Relaxed structures: Im-3m Cr(100) on R-3m PdCoO2(01-12)

2 cells of Cr(100) on 1 of PdCoO2(01-12), with [010] along [2-1-10]; the film is strained by +3.9% and −4.5% in the plane and +0.3% along its normal. The learned potential PET-MAD placed the film on the substrate, for up to three pairs of terminations. DFT then relaxed up to 6 Å on each side of the interface, with the rest of the substrate held and the rest of the film rigid, and the same atoms of each slab alone.

The strained slab of Im-3m Cr(100) alone (Cr16), relaxed in r2SCAN+rVV10:
16
Lattice="2.817 0 0 0 6.133 0 0 0 24" pbc="T T F"
Cr 0.009 1.331 6.826
Cr 0.009 4.397 6.826
Cr 1.417 2.864 8.289
Cr 1.417 5.931 8.289
Cr 0.009 1.331 9.782
Cr 0.009 4.397 9.782
Cr 1.417 2.864 11.262
Cr 1.417 5.931 11.262
Cr 0.009 1.331 12.74
Cr 0.009 4.397 12.74
Cr 1.417 2.864 14.22
Cr 1.417 5.931 14.22
Cr 0.009 1.331 15.701
Cr 0.009 4.397 15.701
Cr 1.417 2.864 17.181
Cr 1.417 5.931 17.181
